Relaxed structures: Im-3m Nb(110) on Fm-3m Ca(100)

10 cells of Nb(110) on 5 of Ca(100), with [1-13] along [001]; the film is strained by +1.9% and −1.4% in the plane and −0.1% along its normal. The learned potential PET-MAD placed the film on the substrate, for up to three pairs of terminations. DFT then relaxed up to 6 Å on each side of the interface, with the rest of the substrate held and the rest of the film rigid, and the same atoms of each slab alone.

The interface (Ca25Nb50), relaxed in r2SCAN+rVV10:
75
Lattice="3.928 3.928 0 -11.7839 7.8559 0 0 0 38.4" pbc="T T F"
Ca -3.929 3.919 7.669
Ca -0.001 3.919 7.669
Ca -7.857 7.847 7.669
Ca -3.929 7.847 7.669
Ca -7.857 11.775 7.669
Ca -1.967 1.96 10.353
Ca 1.961 1.96 10.353
Ca -5.895 5.888 10.353
Ca -1.967 5.888 10.353
Ca -5.895 9.816 10.353
Ca 0 0 13.114
Ca -3.928 3.928 13.114
Ca 0 3.928 13.114
Ca -7.856 7.856 13.114
Ca -3.928 7.856 13.114
Ca -1.966 1.968 15.85
Ca 1.962 1.963 15.859
Ca -5.893 5.896 15.869
Ca -1.963 5.896 15.863
Ca -5.893 9.819 15.867
Ca -3.892 3.929 18.71
Ca 0.006 3.927 18.731
Ca 3.89 3.942 18.69
Ca -3.922 7.85 18.712
Ca -7.882 7.87 18.739
Nb -5.625 5.319 21.486
Nb -2.938 6.058 21.513
Nb -10.023 6.842 21.519
Nb -8.815 10.01 21.52
Nb 0.301 1.4 21.597
Nb -4.173 2.893 21.645
Nb -1.396 3.698 21.629
Nb 1.484 4.543 21.588
Nb -7.227 7.66 21.708
Nb -4.442 8.457 21.681
Nb -1.928 2.149 23.87
Nb 0.832 2.943 23.861
Nb 3.578 3.724 23.86
Nb -3.511 4.51 23.866
Nb -0.762 5.284 23.868
Nb -7.816 6.082 23.881
Nb -5.067 6.854 23.874
Nb -2.321 7.647 23.86
Nb -9.394 8.443 23.86
Nb -6.641 9.239 23.877
Nb 0.233 1.366 26.183
Nb -4.088 2.937 26.183
Nb -1.339 3.723 26.183
Nb 1.411 4.508 26.183
Nb -5.659 5.294 26.183
Nb -2.91 6.08 26.183
Nb -9.98 6.865 26.183
Nb -7.231 7.651 26.183
Nb -4.481 8.436 26.183
Nb -8.802 10.008 26.183
Nb -1.93 2.15 28.53
Nb 0.82 2.935 28.53
Nb 3.569 3.721 28.53
Nb -3.501 4.507 28.53
Nb -0.752 5.292 28.53
Nb -7.822 6.078 28.53
Nb -5.072 6.863 28.53
Nb -2.323 7.649 28.53
Nb -9.393 8.435 28.53
Nb -6.644 9.22 28.53
Nb 0.228 1.362 30.753
Nb -4.092 2.933 30.753
Nb -1.343 3.719 30.753
Nb 1.407 4.504 30.753
Nb -5.663 5.29 30.753
Nb -2.914 6.076 30.753
Nb -9.984 6.861 30.753
Nb -7.235 7.647 30.753
Nb -4.485 8.432 30.753
Nb -8.806 10.004 30.753

The strained slab of Im-3m Nb(110) alone (Nb50), relaxed in r2SCAN+rVV10:
50
Lattice="3.928 3.928 0 -11.7839 7.8559 0 0 0 22.4" pbc="T T F"
Nb 0.239 1.382 6.635
Nb -4.082 2.954 6.635
Nb -1.332 3.739 6.635
Nb 1.417 4.525 6.635
Nb -5.653 5.31 6.635
Nb -2.903 6.096 6.635
Nb -9.974 6.882 6.635
Nb -7.224 7.667 6.635
Nb -4.475 8.453 6.635
Nb -8.796 10.024 6.635
Nb -1.922 2.169 8.869
Nb 0.828 2.955 8.869
Nb 3.577 3.74 8.869
Nb -3.493 4.526 8.869
Nb -0.743 5.311 8.869
Nb -7.814 6.097 8.869
Nb -5.064 6.883 8.869
Nb -2.314 7.668 8.869
Nb -9.385 8.454 8.869
Nb -6.635 9.239 8.869
Nb 0.239 1.384 11.198
Nb -4.082 2.955 11.198
Nb -1.333 3.741 11.198
Nb 1.417 4.526 11.198
Nb -5.653 5.312 11.198
Nb -2.904 6.097 11.198
Nb -9.974 6.883 11.198
Nb -7.225 7.668 11.198
Nb -4.475 8.454 11.198
Nb -8.796 10.025 11.198
Nb -1.924 2.167 13.545
Nb 0.826 2.953 13.545
Nb 3.575 3.739 13.545
Nb -3.495 4.524 13.545
Nb -0.746 5.31 13.545
Nb -7.816 6.096 13.545
Nb -5.066 6.881 13.545
Nb -2.317 7.667 13.545
Nb -9.387 8.452 13.545
Nb -6.638 9.238 13.545
Nb 0.234 1.38 15.768
Nb -4.086 2.951 15.768
Nb -1.337 3.737 15.768
Nb 1.413 4.522 15.768
Nb -5.657 5.308 15.768
Nb -2.908 6.093 15.768
Nb -9.978 6.879 15.768
Nb -7.229 7.664 15.768
Nb -4.479 8.45 15.768
Nb -8.8 10.021 15.768
